Relaxed structures from a DFT study of 3-hexyne adsorbed on Co(0001), with a full layer of H in fcc hollows

They can include metastable forms and reference structures, such as a clean host or a free molecule. Learned potentials proposed many of the starting structures, and made any amorphous part.

A slab (C6Co64H26, net moment 112.5 μB), relaxed in r2SCAN+rVV10 with the first 32 atoms held:
96
Lattice="9.8533 0 0 -4.9267 8.5332 0 0 0 31" pbc="T T F"
Co 0 1.422 5
Co 2.463 1.422 5
Co 4.927 1.422 5
Co 7.39 1.422 5
Co -1.232 3.555 5
Co 1.232 3.555 5
Co 3.695 3.555 5
Co 6.158 3.555 5
Co -2.463 5.689 5
Co 0 5.689 5
Co 2.463 5.689 5
Co 4.927 5.689 5
Co -3.695 7.822 5
Co -1.232 7.822 5
Co 1.232 7.822 5
Co 3.695 7.822 5
Co 1.232 0.711 7.001
Co 3.695 0.711 7.001
Co 6.158 0.711 7.001
Co 8.622 0.711 7.001
Co 0 2.844 7.001
Co 2.463 2.844 7.001
Co 4.927 2.844 7.001
Co 7.39 2.844 7.001
Co -1.232 4.978 7.001
Co 1.232 4.978 7.001
Co 3.695 4.978 7.001
Co 6.158 4.978 7.001
Co -2.463 7.111 7.001
Co 0 7.111 7.001
Co 2.463 7.111 7.001
Co 4.927 7.111 7.001
Co -0.025 1.421 9.049
Co 4.918 1.432 9.024
Co 7.363 1.434 9.024
Co -1.24 3.568 9.031
Co 1.212 3.574 9.038
Co 3.665 3.567 9.033
Co 6.139 3.582 9.011
Co -2.485 5.701 9.036
Co -0.019 5.701 9.041
Co 2.445 5.702 9.044
Co 4.91 5.7 9.04
Co -1.237 7.817 9.032
Co 1.215 7.83 9.05
Co 3.666 7.821 9.034
Co 2.451 1.417 9.053
Co -3.715 7.853 9.07
H 1.225 2.119 10.227
Co 3.703 0.682 10.95
Co 8.584 0.683 10.952
Co 4.96 2.874 10.958
Co 7.315 2.873 10.963
Co -1.256 5.016 11.01
Co 1.216 4.995 10.986
Co 3.676 5.013 11.016
Co 6.14 4.996 10.995
Co -2.466 7.114 11.005
Co 4.888 7.114 11.015
Co 6.134 0.72 11.061
Co -0.01 7.116 11.077
Co 2.436 7.114 11.059
Co -0.028 2.851 11.175
Co 2.456 2.856 11.187
Co 1.206 0.774 11.402
H 3.765 2.204 11.82
H 8.512 2.208 11.812
H 4.909 4.281 11.896
H 7.371 4.274 11.9
H 6.139 6.415 11.909
H 6.144 2.137 11.975
H -0.051 4.252 11.958
H 2.486 4.253 11.979
H -1.239 6.412 11.993
H 1.214 6.412 11.98
H 3.667 6.413 11.988
H -2.511 8.464 12.001
H 0.017 8.527 11.988
H 2.413 8.531 11.962
H 4.937 8.455 12.021
C 0.53 2.078 12.863
C 1.889 2.06 12.863
H 3.66 1.224 13.748
H 8.592 1.295 13.754
C 2.785 1.807 14.047
C -0.373 1.861 14.048
H 3.875 3.684 14.028
H -1.417 3.764 14.008
C 3.251 3.103 14.709
C -0.808 3.176 14.696
H 0.162 1.248 14.784
H 2.235 1.199 14.776
H 2.403 3.727 14.997
H 0.055 3.782 14.978
H 3.835 2.884 15.604
H -1.397 2.979 15.593

A slab (C6Co64H26, net moment 115.7 μB), relaxed in r2SCAN+rVV10 with the first 32 atoms held:
96
Lattice="9.8533 0 0 -4.9267 8.5332 0 0 0 31" pbc="T T F"
Co 0 1.422 5
Co 2.463 1.422 5
Co 4.927 1.422 5
Co 7.39 1.422 5
Co -1.232 3.555 5
Co 1.232 3.555 5
Co 3.695 3.555 5
Co 6.158 3.555 5
Co -2.463 5.689 5
Co 0 5.689 5
Co 2.463 5.689 5
Co 4.927 5.689 5
Co -3.695 7.822 5
Co -1.232 7.822 5
Co 1.232 7.822 5
Co 3.695 7.822 5
Co 1.232 0.711 7.001
Co 3.695 0.711 7.001
Co 6.158 0.711 7.001
Co 8.622 0.711 7.001
Co 0 2.844 7.001
Co 2.463 2.844 7.001
Co 4.927 2.844 7.001
Co 7.39 2.844 7.001
Co -1.232 4.978 7.001
Co 1.232 4.978 7.001
Co 3.695 4.978 7.001
Co 6.158 4.978 7.001
Co -2.463 7.111 7.001
Co 0 7.111 7.001
Co 2.463 7.111 7.001
Co 4.927 7.111 7.001
Co -0.025 1.436 9.053
Co 2.438 1.437 9.054
Co 4.902 1.437 9.054
Co 7.365 1.437 9.053
Co -1.257 3.569 9.052
Co 1.208 3.57 9.054
Co 3.67 3.57 9.056
Co 6.132 3.57 9.054
Co -2.489 5.701 9.052
Co -0.025 5.702 9.053
Co 2.439 5.703 9.056
Co 4.902 5.702 9.054
Co -3.721 7.837 9.052
Co -1.255 7.836 9.051
Co 1.207 7.837 9.053
Co 3.669 7.836 9.053
Co 1.207 0.727 11.034
Co 3.672 0.728 11.032
Co 6.135 0.727 11.034
Co 8.596 0.724 11.03
Co -0.022 2.859 11.032
Co 2.441 2.857 11.041
Co 4.901 2.856 11.041
Co 7.362 2.861 11.035
Co -1.257 4.989 11.032
Co 1.208 4.993 11.039
Co 3.67 4.992 11.038
Co 6.135 4.993 11.038
Co -2.49 7.123 11.024
Co -0.02 7.123 11.034
Co 2.438 7.122 11.039
Co 4.902 7.121 11.034
H 2.447 0.008 11.941
H 9.829 0.007 11.944
H 8.599 2.147 11.947
H -1.252 6.413 11.947
H 4.907 0.012 11.954
H 7.366 0.01 11.957
H 1.21 2.149 11.96
H 3.671 2.141 11.971
H 6.14 2.144 11.967
H -0.022 4.282 11.957
H 2.441 4.277 11.965
H 4.907 4.279 11.964
H 7.37 4.278 11.965
H 1.21 6.412 11.971
H 3.673 6.414 11.966
H 6.138 6.415 11.96
H 8.674 0.729 13.932
H -1.277 8.087 13.985
H 0.005 2.958 14.136
H -2.465 5.859 14.182
C 0.674 0.389 14.834
C 9.214 1.01 14.846
C -3.147 8.436 14.848
H -1.587 2.961 14.907
C -1.834 7.814 14.889
C -0.582 2.536 14.954
H -0.89 5.862 14.986
C -1.895 6.287 15.008
H 8.628 0.602 15.676
H -1.266 8.227 15.728
H -0.117 2.84 15.892
H -2.379 5.991 15.939

A slab (C6Co64H26, net moment 112.5 μB), relaxed in r2SCAN+rVV10 with the first 32 atoms held:
96
Lattice="9.8533 0 0 -4.9267 8.5332 0 0 0 31" pbc="T T F"
Co 0 1.422 5
Co 2.463 1.422 5
Co 4.927 1.422 5
Co 7.39 1.422 5
Co -1.232 3.555 5
Co 1.232 3.555 5
Co 3.695 3.555 5
Co 6.158 3.555 5
Co -2.463 5.689 5
Co 0 5.689 5
Co 2.463 5.689 5
Co 4.927 5.689 5
Co -3.695 7.822 5
Co -1.232 7.822 5
Co 1.232 7.822 5
Co 3.695 7.822 5
Co 1.232 0.711 7.001
Co 3.695 0.711 7.001
Co 6.158 0.711 7.001
Co 8.622 0.711 7.001
Co 0 2.844 7.001
Co 2.463 2.844 7.001
Co 4.927 2.844 7.001
Co 7.39 2.844 7.001
Co -1.232 4.978 7.001
Co 1.232 4.978 7.001
Co 3.695 4.978 7.001
Co 6.158 4.978 7.001
Co -2.463 7.111 7.001
Co 0 7.111 7.001
Co 2.463 7.111 7.001
Co 4.927 7.111 7.001
Co -0.023 1.431 9.037
Co 4.93 1.43 9.033
Co 7.371 1.434 9.042
Co -1.245 3.556 9.032
Co 1.221 3.578 9.05
Co 6.138 3.569 9.039
Co -2.493 5.692 9.013
Co -0.022 5.706 9.025
Co 2.452 5.715 9.033
Co 4.913 5.698 9.039
Co -3.717 7.843 9.033
Co -1.243 7.826 9.025
Co 1.218 7.833 9.048
Co 3.678 7.832 9.042
Co 2.463 1.437 9.052
Co 3.659 3.557 9.069
H 1.244 2.149 10.229
Co 3.726 0.724 10.951
Co 8.601 0.717 10.983
Co 4.923 2.846 11.006
Co 7.344 2.85 11.018
Co -1.291 5.025 10.97
Co 1.241 5.021 10.956
Co 3.679 5.011 11.008
Co 6.141 4.983 11
Co -2.471 7.066 10.958
Co 2.453 7.135 11.049
Co 4.888 7.109 11.017
Co 6.15 0.718 11.076
Co -0.021 7.132 11.055
Co 1.225 0.709 11.179
Co -0.02 2.862 11.174
Co 2.393 2.835 11.411
H -0.099 4.334 11.812
H -2.486 8.436 11.821
H 4.907 4.278 11.909
H 7.383 4.276 11.922
H 6.137 6.41 11.896
H 1.21 6.452 11.941
H 7.373 0.008 11.974
H 6.145 2.133 11.994
H -1.25 2.192 11.964
H 3.731 2.219 12.009
H 2.539 4.301 12.007
H -1.238 6.409 11.972
H 3.669 6.416 11.987
H -4.903 8.518 11.972
H 0.015 8.523 11.988
C 1.642 1.599 12.857
C 0.888 2.728 12.873
H 3.238 0.494 13.786
H -0.4 4.069 13.944
H 1.718 5.338 13.879
H -3.707 7.595 14.011
C 2.284 0.953 14.058
C 0.535 3.527 14.109
C 1.61 4.508 14.577
H 2.585 4.025 14.666
C -3.55 8.432 14.693
H 2.507 1.734 14.794
H 0.396 0.316 14.936
H 0.337 2.803 14.908
H 1.338 4.922 15.551
H -3.103 8.048 15.611

A slab (C6Co64H26, net moment 115.7 μB), relaxed in r2SCAN+rVV10 with the first 32 atoms held:
96
Lattice="9.8533 0 0 -4.9267 8.5332 0 0 0 31" pbc="T T F"
Co 0 1.422 5
Co 2.463 1.422 5
Co 4.927 1.422 5
Co 7.39 1.422 5
Co -1.232 3.555 5
Co 1.232 3.555 5
Co 3.695 3.555 5
Co 6.158 3.555 5
Co -2.463 5.689 5
Co 0 5.689 5
Co 2.463 5.689 5
Co 4.927 5.689 5
Co -3.695 7.822 5
Co -1.232 7.822 5
Co 1.232 7.822 5
Co 3.695 7.822 5
Co 1.232 0.711 7.001
Co 3.695 0.711 7.001
Co 6.158 0.711 7.001
Co 8.622 0.711 7.001
Co 0 2.844 7.001
Co 2.463 2.844 7.001
Co 4.927 2.844 7.001
Co 7.39 2.844 7.001
Co -1.232 4.978 7.001
Co 1.232 4.978 7.001
Co 3.695 4.978 7.001
Co 6.158 4.978 7.001
Co -2.463 7.111 7.001
Co 0 7.111 7.001
Co 2.463 7.111 7.001
Co 4.927 7.111 7.001
Co -0.024 1.435 9.053
Co 2.438 1.436 9.055
Co 4.902 1.437 9.052
Co 7.366 1.437 9.051
Co -1.257 3.569 9.052
Co 1.207 3.569 9.053
Co 3.67 3.569 9.055
Co 6.132 3.57 9.054
Co -2.489 5.702 9.054
Co -0.025 5.701 9.053
Co 2.439 5.701 9.055
Co 4.902 5.702 9.055
Co -3.72 7.836 9.055
Co -1.256 7.835 9.052
Co 1.207 7.836 9.052
Co 3.67 7.835 9.053
Co 1.204 0.724 11.04
Co 3.671 0.728 11.029
Co 6.137 0.727 11.028
Co 8.599 0.719 11.028
Co -0.022 2.859 11.029
Co 2.442 2.858 11.038
Co 4.902 2.854 11.04
Co 7.361 2.86 11.033
Co -1.258 4.989 11.036
Co 1.21 4.992 11.038
Co 3.671 4.991 11.037
Co 6.136 4.99 11.039
Co -2.486 7.122 11.032
Co -0.02 7.119 11.031
Co 2.439 7.121 11.037
Co 4.901 7.124 11.039
H 2.451 0.01 11.946
H 4.909 0.007 11.94
H 8.599 2.142 11.938
H 7.366 0.008 11.952
H 9.824 0.008 11.964
H 3.673 2.143 11.968
H 6.138 2.141 11.966
H 1.211 2.152 11.954
H -0.022 4.281 11.957
H 2.442 4.277 11.965
H 4.906 4.277 11.962
H 7.372 4.277 11.971
H -1.247 6.41 11.956
H 1.212 6.411 11.969
H 3.674 6.412 11.966
H 6.135 6.413 11.96
H -0.206 2.796 13.949
H -2.422 7.172 13.945
H 7.947 0.926 14.134
H 4.187 0.528 14.161
C 1.554 0.27 14.837
C 0.732 1.154 14.836
C -0.292 2.184 14.856
H 7.404 2.417 14.915
H -0.185 7.559 14.912
C -2.344 7.777 14.857
C 8.143 1.615 14.957
C -0.93 8.355 14.97
H -0.104 2.865 15.693
H -2.533 7.09 15.689
H 4.123 0.352 15.914
H 8.012 1.067 15.891

A slab (C6Co64H26, net moment 115.8 μB), relaxed in r2SCAN+rVV10 with the first 32 atoms held:
96
Lattice="9.8533 0 0 -4.9267 8.5332 0 0 0 31" pbc="T T F"
Co 0 1.422 5
Co 2.463 1.422 5
Co 4.927 1.422 5
Co 7.39 1.422 5
Co -1.232 3.555 5
Co 1.232 3.555 5
Co 3.695 3.555 5
Co 6.158 3.555 5
Co -2.463 5.689 5
Co 0 5.689 5
Co 2.463 5.689 5
Co 4.927 5.689 5
Co -3.695 7.822 5
Co -1.232 7.822 5
Co 1.232 7.822 5
Co 3.695 7.822 5
Co 1.232 0.711 7.001
Co 3.695 0.711 7.001
Co 6.158 0.711 7.001
Co 8.622 0.711 7.001
Co 0 2.844 7.001
Co 2.463 2.844 7.001
Co 4.927 2.844 7.001
Co 7.39 2.844 7.001
Co -1.232 4.978 7.001
Co 1.232 4.978 7.001
Co 3.695 4.978 7.001
Co 6.158 4.978 7.001
Co -2.463 7.111 7.001
Co 0 7.111 7.001
Co 2.463 7.111 7.001
Co 4.927 7.111 7.001
Co -0.025 1.431 9.035
Co 2.443 1.434 9.047
Co 7.361 1.436 9.041
Co -1.261 3.577 9.045
Co 1.212 3.576 9.042
Co 4.904 1.437 9.064
Co 3.681 3.574 9.06
Co 6.125 3.575 9.062
Co -2.486 5.699 9.073
Co -0.025 5.698 9.069
Co 2.437 5.7 9.074
Co 4.903 5.704 9.078
Co -3.716 7.829 9.06
Co -1.255 7.834 9.059
Co 1.209 7.836 9.06
Co 3.671 7.825 9.055
Co 3.669 0.732 11.041
Co 6.149 0.731 11.05
Co 8.595 0.74 10.976
Co 1.205 0.758 10.997
Co -0.025 2.837 10.955
Co 7.37 2.849 10.988
Co 2.438 2.855 10.985
Co -0.023 7.118 11.041
Co 4.902 2.85 11.063
Co -1.25 4.975 11.073
Co 1.209 4.969 11.068
Co 3.674 4.999 11.061
Co 6.136 4.997 11.062
Co -2.48 7.115 11.055
Co 2.437 7.116 11.052
Co 4.906 7.128 11.061
H 2.445 0.035 11.938
H -0.026 0.069 11.928
H 4.914 0.015 11.952
H 7.368 0.038 11.954
H 3.646 2.122 11.97
H 6.164 2.121 11.973
H -0.018 4.238 11.975
H 2.421 4.259 11.977
H 4.91 4.272 11.987
H 7.395 4.25 11.979
H -1.242 6.407 11.986
H 1.199 6.403 11.971
H 3.667 6.426 11.987
H 6.143 6.422 11.993
H -0.357 2.861 13.941
H 8.587 0.192 13.99
H 1.968 2.41 14
H 3.916 0.773 14.134
H -3.221 8.09 14.143
H 7.084 2.216 14.172
C -0.029 1.894 14.319
C 1.285 1.639 14.352
C 8.745 0.957 14.765
C 1.91 0.371 14.853
C 3.414 0.496 15.065
C 7.426 1.663 15.051
H 6.643 0.952 15.319
H -1.079 8.089 15.409
H 9.079 0.399 15.647
H 1.422 0.063 15.785
H 3.641 1.267 15.804
H 7.533 2.378 15.87

A slab (C6Co64H26, net moment 115.9 μB), relaxed in r2SCAN+rVV10 with the first 32 atoms held:
96
Lattice="9.8533 0 0 -4.9267 8.5332 0 0 0 31" pbc="T T F"
Co 0 1.422 5
Co 2.463 1.422 5
Co 4.927 1.422 5
Co 7.39 1.422 5
Co -1.232 3.555 5
Co 1.232 3.555 5
Co 3.695 3.555 5
Co 6.158 3.555 5
Co -2.463 5.689 5
Co 0 5.689 5
Co 2.463 5.689 5
Co 4.927 5.689 5
Co -3.695 7.822 5
Co -1.232 7.822 5
Co 1.232 7.822 5
Co 3.695 7.822 5
Co 1.232 0.711 7.001
Co 3.695 0.711 7.001
Co 6.158 0.711 7.001
Co 8.622 0.711 7.001
Co 0 2.844 7.001
Co 2.463 2.844 7.001
Co 4.927 2.844 7.001
Co 7.39 2.844 7.001
Co -1.232 4.978 7.001
Co 1.232 4.978 7.001
Co 3.695 4.978 7.001
Co 6.158 4.978 7.001
Co -2.463 7.111 7.001
Co 0 7.111 7.001
Co 2.463 7.111 7.001
Co 4.927 7.111 7.001
Co -0.026 1.431 9.034
Co 2.445 1.436 9.047
Co 7.36 1.436 9.044
Co -1.264 3.577 9.04
Co 1.213 3.577 9.041
Co 4.904 1.437 9.067
Co 3.681 3.575 9.063
Co 6.123 3.575 9.061
Co -2.488 5.7 9.07
Co -0.024 5.7 9.067
Co 2.437 5.701 9.074
Co 4.9 5.707 9.079
Co -3.717 7.828 9.06
Co -1.256 7.835 9.061
Co 1.208 7.837 9.062
Co 3.669 7.827 9.06
Co -0.03 2.841 10.944
Co 1.205 0.748 10.991
Co 8.598 0.741 10.991
Co 7.372 2.846 10.985
Co 2.436 2.853 10.988
Co -0.021 7.122 11.04
Co 3.665 0.73 11.051
Co 6.151 0.729 11.055
Co 4.9 2.849 11.069
Co -1.247 4.978 11.059
Co 1.206 4.968 11.07
Co 3.673 4.997 11.062
Co 6.13 5.001 11.058
Co -2.484 7.119 11.056
Co 2.435 7.117 11.054
Co 4.907 7.137 11.066
H 7.388 4.259 11.949
H 2.442 0.028 11.956
H 4.911 0.018 11.961
H 7.373 0.038 11.967
H -0.027 0.096 11.955
H 3.642 2.12 11.982
H 6.168 2.119 11.976
H -0.022 4.234 11.969
H 2.419 4.26 11.979
H 4.91 4.273 11.99
H -1.242 6.409 11.971
H 1.195 6.4 11.973
H 3.665 6.425 11.984
H 6.145 6.42 11.996
H 1.368 1.967 13.297
H 6.579 3.162 14.084
H -1.741 5.179 14.132
C 1.042 1.886 14.351
H 0.722 0.847 14.48
H 8.246 1.36 14.649
C -0.111 2.808 14.562
H 0.135 3.869 14.599
C -1.383 2.426 14.691
C 7.292 3.323 14.905
H 3.083 1.534 15
C -2.248 4.805 15.025
H 2.587 3.227 15.066
C 2.249 2.201 15.229
H 6.689 5.384 15.151
H 6.756 2.983 15.8
H -1.601 5.005 15.882
H 2.004 2.093 16.288

A slab (C6Co64H26, net moment 96.6 μB), relaxed in rev-vdW-DF2 with the first 32 atoms held:
96
Lattice="9.8918 0 0 -4.9459 8.5665 0 0 0 31.1209" pbc="T T F"
Co 0 1.428 5.019
Co 2.473 1.428 5.019
Co 4.946 1.428 5.019
Co 7.419 1.428 5.019
Co -1.237 3.569 5.019
Co 1.237 3.569 5.019
Co 3.709 3.569 5.019
Co 6.182 3.569 5.019
Co -2.473 5.711 5.019
Co 0 5.711 5.019
Co 2.473 5.711 5.019
Co 4.946 5.711 5.019
Co -3.709 7.853 5.019
Co -1.237 7.853 5.019
Co 1.237 7.853 5.019
Co 3.709 7.853 5.019
Co 1.237 0.714 7.028
Co 3.709 0.714 7.028
Co 6.182 0.714 7.028
Co 8.656 0.714 7.028
Co 0 2.855 7.028
Co 2.473 2.855 7.028
Co 4.946 2.855 7.028
Co 7.419 2.855 7.028
Co -1.237 4.997 7.028
Co 1.237 4.997 7.028
Co 3.709 4.997 7.028
Co 6.182 4.997 7.028
Co -2.473 7.139 7.028
Co 0 7.139 7.028
Co 2.473 7.139 7.028
Co 4.946 7.139 7.028
Co 4.948 1.427 9.038
Co 7.417 1.426 9.036
Co -1.227 3.571 9.035
Co 1.238 3.581 9.039
Co 3.702 3.571 9.035
Co 6.183 3.58 9.014
Co -2.472 5.715 9.042
Co 0.003 5.71 9.049
Co 2.472 5.709 9.049
Co 4.947 5.714 9.042
Co -1.234 7.847 9.047
Co 3.708 7.845 9.046
Co 1.237 7.85 9.047
Co -0.006 1.416 9.052
Co 2.48 1.417 9.054
Co -3.709 7.871 9.072
H 1.235 2.116 10.186
Co 3.743 0.68 10.996
Co 6.184 0.709 11.03
Co 8.624 0.678 10.993
Co 4.988 2.875 10.972
Co 7.381 2.876 10.97
Co -1.24 5.004 11.015
Co 1.238 5.01 11.025
Co 3.715 5.003 11.017
Co 6.185 5.001 11.012
Co -2.467 7.126 11.021
Co 0.007 7.131 11.04
Co 2.467 7.13 11.037
Co 4.943 7.128 11.021
Co -0.013 2.85 11.181
Co 2.487 2.85 11.183
Co 1.237 0.754 11.385
H 8.546 2.191 11.848
H 6.181 2.149 11.935
H 3.817 2.196 11.852
H 4.953 4.28 11.925
H 7.414 4.28 11.925
H 6.181 6.418 11.94
H -0.026 4.289 11.976
H 2.494 4.287 11.979
H -1.234 6.418 11.955
H 1.234 6.425 11.971
H 3.705 6.417 11.954
H -2.463 8.476 12.003
H 4.93 8.48 12.002
H 0.023 8.556 11.963
H 2.446 8.554 11.963
C 0.555 2.042 12.853
C 1.922 2.041 12.855
H 3.708 1.226 13.755
H 8.651 1.25 13.755
C -0.34 1.813 14.048
C 2.817 1.803 14.049
H 3.89 3.703 14.042
H -1.385 3.729 14.05
C -0.764 3.123 14.725
C 3.263 3.108 14.721
H 0.204 1.182 14.775
H 2.266 1.181 14.779
H 0.109 3.727 15.012
H 2.401 3.726 15.01
H -1.349 2.909 15.632
H 3.848 2.887 15.626

A slab (C6Co64H26, net moment 98.9 μB), relaxed in vdW-DF2 with the first 32 atoms held:
96
Lattice="10.2031 0 0 -5.1016 8.8362 0 0 0 32.1005" pbc="T T F"
Co 0 1.472 5.178
Co 2.55 1.472 5.178
Co 5.102 1.472 5.178
Co 7.652 1.472 5.178
Co -1.276 3.681 5.178
Co 1.276 3.681 5.178
Co 3.826 3.681 5.178
Co 6.377 3.681 5.178
Co -2.55 5.891 5.178
Co 0 5.891 5.178
Co 2.55 5.891 5.178
Co 5.102 5.891 5.178
Co -3.826 8.1 5.178
Co -1.276 8.1 5.178
Co 1.276 8.1 5.178
Co 3.826 8.1 5.178
Co 1.276 0.736 7.25
Co 3.826 0.736 7.25
Co 6.377 0.736 7.25
Co 8.928 0.736 7.25
Co 0 2.945 7.25
Co 2.55 2.945 7.25
Co 5.102 2.945 7.25
Co 7.652 2.945 7.25
Co -1.276 5.155 7.25
Co 1.276 5.155 7.25
Co 3.826 5.155 7.25
Co 6.377 5.155 7.25
Co -2.55 7.363 7.25
Co 0 7.363 7.25
Co 2.55 7.363 7.25
Co 5.102 7.363 7.25
Co -0.003 1.464 9.339
Co 2.552 1.466 9.342
Co 5.104 1.473 9.32
Co 7.648 1.472 9.319
Co -1.262 3.683 9.32
Co 1.276 3.691 9.322
Co 3.814 3.683 9.32
Co 6.377 3.695 9.298
Co -2.552 5.896 9.326
Co 0.001 5.891 9.334
Co 2.55 5.89 9.333
Co 5.104 5.895 9.326
Co -1.274 8.091 9.33
Co 1.275 8.098 9.331
Co 3.824 8.09 9.329
Co -3.827 8.122 9.357
H 1.274 2.18 10.604
Co 3.858 0.693 11.33
Co 8.896 0.691 11.33
Co 5.148 2.97 11.318
Co 7.608 2.971 11.316
Co 6.378 0.73 11.382
Co -1.284 5.167 11.361
Co 1.277 5.166 11.367
Co 3.835 5.166 11.362
Co 6.379 5.158 11.363
Co -2.548 7.356 11.373
Co 0.009 7.355 11.393
Co 2.541 7.355 11.39
Co 5.099 7.357 11.372
Co -0.008 2.934 11.569
Co 2.561 2.935 11.57
Co 1.275 0.789 11.792
H 3.936 2.242 12.154
H 8.816 2.239 12.151
H 5.105 4.42 12.247
H 7.647 4.421 12.247
H 6.373 2.208 12.257
H -0.039 4.435 12.288
H 2.586 4.435 12.292
H -1.271 6.626 12.276
H 1.273 6.629 12.294
H 3.816 6.623 12.275
H 6.373 6.619 12.26
H -2.541 8.75 12.337
H 0.025 8.824 12.284
H 2.52 8.822 12.286
H 5.081 8.754 12.336
C 0.603 2.181 13.315
C 1.954 2.175 13.316
H 3.758 1.38 14.208
H 8.982 1.435 14.212
C -0.319 1.973 14.51
C 2.876 1.952 14.507
H -1.321 3.924 14.519
H 3.951 3.863 14.491
H 0.201 1.34 15.24
H 2.342 1.344 15.248
C -0.728 3.302 15.193
C 3.336 3.273 15.173
H 0.15 3.877 15.498
H 2.482 3.884 15.473
H -1.327 3.094 16.082
H 3.929 3.052 16.064

A slab (C6Co64H26, net moment 99.7 μB), relaxed in rev-vdW-DF2 with the first 32 atoms held:
96
Lattice="9.8918 0 0 -4.9459 8.5665 0 0 0 31.1209" pbc="T T F"
Co 0 1.428 5.019
Co 2.473 1.428 5.019
Co 4.946 1.428 5.019
Co 7.419 1.428 5.019
Co -1.237 3.569 5.019
Co 1.237 3.569 5.019
Co 3.709 3.569 5.019
Co 6.182 3.569 5.019
Co -2.473 5.711 5.019
Co 0 5.711 5.019
Co 2.473 5.711 5.019
Co 4.946 5.711 5.019
Co -3.709 7.853 5.019
Co -1.237 7.853 5.019
Co 1.237 7.853 5.019
Co 3.709 7.853 5.019
Co 1.237 0.714 7.028
Co 3.709 0.714 7.028
Co 6.182 0.714 7.028
Co 8.656 0.714 7.028
Co 0 2.855 7.028
Co 2.473 2.855 7.028
Co 4.946 2.855 7.028
Co 7.419 2.855 7.028
Co -1.237 4.997 7.028
Co 1.237 4.997 7.028
Co 3.709 4.997 7.028
Co 6.182 4.997 7.028
Co -2.473 7.139 7.028
Co 0 7.139 7.028
Co 2.473 7.139 7.028
Co 4.946 7.139 7.028
Co -0.001 1.424 9.032
Co 2.476 1.427 9.041
Co 7.415 1.426 9.041
Co -1.239 3.573 9.042
Co 1.238 3.573 9.046
Co 4.946 1.428 9.054
Co 3.712 3.572 9.059
Co 6.176 3.572 9.055
Co -2.474 5.712 9.057
Co 0 5.711 9.055
Co 2.472 5.711 9.06
Co 4.944 5.715 9.062
Co -3.711 7.849 9.058
Co 3.708 7.849 9.06
Co -1.237 7.852 9.053
Co 1.236 7.852 9.054
Co 1.23 0.736 10.994
Co 3.702 0.718 11.034
Co 6.197 0.72 11.037
Co 8.659 0.737 10.999
Co -0.01 2.836 10.964
Co 2.459 2.848 11
Co 7.429 2.847 10.991
Co 4.944 2.854 11.05
Co -1.234 4.981 11.042
Co 1.232 4.979 11.049
Co 6.179 5 11.045
Co -2.473 7.138 11.043
Co 0.001 7.135 11.035
Co 2.471 7.14 11.048
Co 3.706 4.998 11.054
Co 4.945 7.151 11.058
H 2.468 0.022 11.946
H 4.945 0.009 11.946
H -2.461 4.27 11.945
H 7.422 0.032 11.959
H -0.005 0.069 11.957
H 3.69 2.125 11.958
H 6.201 2.124 11.955
H -0.003 4.255 11.955
H 2.448 4.271 11.967
H 4.941 4.285 11.974
H -3.707 6.432 11.974
H -1.234 6.42 11.957
H 1.229 6.416 11.964
H 3.703 6.431 11.978
H 1.509 2.109 13.293
H 6.691 2.939 14.108
H -1.864 5.108 14.15
C 1.226 2.056 14.371
H 1.01 0.992 14.564
C -0.007 2.879 14.577
H 0.144 3.966 14.588
H 8.522 1.293 14.714
C -1.243 2.384 14.731
C 7.389 3.173 14.937
H 3.323 1.928 14.958
H 2.666 3.581 14.963
C -2.334 4.684 15.051
C 2.43 2.528 15.189
H 6.582 5.175 15.177
H 6.88 2.786 15.839
H -1.705 4.952 15.914
H 2.233 2.451 16.268

A slab (C6Co64H26, net moment 101.7 μB), relaxed in vdW-DF2 with the first 32 atoms held:
96
Lattice="10.2031 0 0 -5.1016 8.8362 0 0 0 32.1005" pbc="T T F"
Co 0 1.472 5.178
Co 2.55 1.472 5.178
Co 5.102 1.472 5.178
Co 7.652 1.472 5.178
Co -1.276 3.681 5.178
Co 1.276 3.681 5.178
Co 3.826 3.681 5.178
Co 6.377 3.681 5.178
Co -2.55 5.891 5.178
Co 0 5.891 5.178
Co 2.55 5.891 5.178
Co 5.102 5.891 5.178
Co -3.826 8.1 5.178
Co -1.276 8.1 5.178
Co 1.276 8.1 5.178
Co 3.826 8.1 5.178
Co 1.276 0.736 7.25
Co 3.826 0.736 7.25
Co 6.377 0.736 7.25
Co 8.928 0.736 7.25
Co 0 2.945 7.25
Co 2.55 2.945 7.25
Co 5.102 2.945 7.25
Co 7.652 2.945 7.25
Co -1.276 5.155 7.25
Co 1.276 5.155 7.25
Co 3.826 5.155 7.25
Co 6.377 5.155 7.25
Co -2.55 7.363 7.25
Co 0 7.363 7.25
Co 2.55 7.363 7.25
Co 5.102 7.363 7.25
Co -0.002 1.47 9.315
Co 2.554 1.473 9.326
Co 5.1 1.475 9.343
Co 7.646 1.472 9.327
Co -1.281 3.688 9.324
Co 1.277 3.689 9.329
Co 3.829 3.688 9.344
Co 6.366 3.687 9.34
Co -2.553 5.893 9.345
Co -0.001 5.892 9.344
Co 2.548 5.893 9.349
Co 5.097 5.897 9.35
Co -3.83 8.097 9.344
Co -1.277 8.101 9.341
Co 1.273 8.101 9.342
Co 3.822 8.097 9.347
Co 1.266 0.771 11.337
Co 8.933 0.773 11.344
Co -0.01 2.922 11.296
Co 2.53 2.936 11.34
Co 7.665 2.935 11.33
Co 3.815 0.745 11.391
Co 6.392 0.746 11.394
Co 5.098 2.945 11.402
Co -1.274 5.139 11.393
Co 1.27 5.135 11.405
Co 3.821 5.161 11.407
Co 6.369 5.165 11.398
Co -2.551 7.362 11.397
Co -0.001 7.361 11.39
Co 2.546 7.366 11.402
Co 5.1 7.376 11.411
H 2.532 0.029 12.264
H 5.098 0.011 12.269
H 7.663 0.037 12.278
H -0.005 0.079 12.273
H 3.795 2.2 12.282
H 6.396 2.2 12.279
H -0.008 4.373 12.272
H 2.525 4.398 12.287
H 5.094 4.424 12.295
H 7.656 4.405 12.258
H -3.826 6.639 12.303
H -1.274 6.625 12.282
H 1.264 6.621 12.29
H 3.814 6.638 12.302
H 1.673 2.158 14.035
H 7.065 3.302 14.54
H -1.645 5.369 14.601
C 1.2 2.025 15.018
H 0.85 0.988 15.054
C 0.028 2.968 15.136
H 0.282 4.027 15.138
H 8.723 1.525 15.238
C -1.254 2.592 15.245
C 7.741 3.493 15.385
C -2.179 5.003 15.481
H -3.116 5.561 15.556
H 3.129 1.588 15.95
C 2.281 2.261 16.098
H 2.656 3.288 16.054
H 7.176 3.174 16.271
H -1.575 5.237 16.361
H 1.878 2.093 17.099
